Relaxed point defects in Ti4MoC5 (R-3m)

Each is one defect in a periodic cell, named by the atoms that it adds and removes. Nearby atoms may have rearranged, and its site needn't be the most stable one. Unless it was free, the lattice is the bulk crystal's, which may come from another functional.

Y in place of one Mo atom (C45Mo8Ti36Y), relaxed in r2SCAN:
90
Lattice="4.5838 7.9393 0 -9.1676 0 0 -13.7513 -9.7036 12.5527" pbc="T T T"
Mo -6.065 0 0
Mo -3.102 0 0
Y 0 0 0
Mo -4.584 2.647 0.005
Mo -7.615 2.688 0.001
Mo -1.552 2.688 0.001
C -7.559 0.928 1.311
C -4.584 0.888 1.29
C -1.608 0.928 1.311
C -6.107 3.526 1.29
C -3.061 3.526 1.29
C 0 3.537 1.265
C -4.584 6.083 1.312
C -1.52 6.17 1.264
C 1.52 6.17 1.264
Ti -10.706 -0.889 2.547
Ti -7.629 -0.889 2.547
Ti -4.584 -0.879 2.54
Ti -9.168 1.777 2.546
Ti -6.09 1.777 2.549
Ti -3.078 1.777 2.549
Ti -7.637 4.41 2.539
Ti -4.584 4.386 2.549
Ti -1.531 4.41 2.539
C -10.699 -2.648 3.774
C -7.636 -2.648 3.774
C -4.584 -2.646 3.765
C -9.168 -0.001 3.77
C -6.108 -0.003 3.774
C -3.06 -0.003 3.774
C -4.584 2.647 3.802
C -7.64 2.651 3.774
C -1.527 2.651 3.774
Ti -12.223 -1.764 5.032
Ti -9.168 -1.765 5.034
Ti -6.112 -1.764 5.032
Ti -10.695 0.882 5.033
Ti -7.64 0.882 5.033
Ti -4.584 0.881 5.043
Ti -9.168 3.529 5.029
Ti -6.113 3.53 5.041
Ti -3.055 3.53 5.041
C -12.223 -3.526 6.274
C -9.168 -3.526 6.281
C -6.112 -3.526 6.274
C -10.695 -0.882 6.276
C -7.64 -0.882 6.276
C -4.584 -0.882 6.276
C -12.223 1.762 6.278
C -9.168 1.761 6.272
C -6.112 1.762 6.278
Ti -15.28 -5.295 7.511
Ti -12.222 -5.295 7.511
Ti -9.168 -5.293 7.524
Ti -13.751 -2.645 7.51
Ti -10.695 -2.646 7.52
Ti -7.64 -2.646 7.52
Ti -12.223 0 7.52
Ti -9.168 0 7.518
Ti -6.112 0 7.52
C -16.808 -4.416 8.779
C -13.751 -4.411 8.75
C -10.695 -4.416 8.779
C -15.276 -1.761 8.779
C -12.227 -1.761 8.779
C -9.168 -1.764 8.782
C -13.751 0.882 8.788
C -10.699 0.884 8.779
C -7.636 0.884 8.779
Ti -16.804 -6.174 10.013
Ti -13.751 -6.15 10.004
Ti -10.698 -6.174 10.013
Ti -15.257 -3.541 10.003
Ti -12.245 -3.541 10.003
Ti -9.168 -3.542 10.006
Ti -13.751 -0.885 10.013
Ti -10.706 -0.876 10.005
Ti -7.629 -0.876 10.005
C -13.751 -7.847 11.24
C -16.727 -2.693 11.241
C -10.776 -2.693 11.241
C -19.855 -7.935 11.288
C -16.815 -7.935 11.288
C -18.335 -5.302 11.288
C -15.274 -5.29 11.262
C -12.228 -5.29 11.262
C -13.751 -2.652 11.263
Mo -13.751 -4.411 12.548
Mo -16.783 -4.453 12.551
Mo -10.72 -4.453 12.551
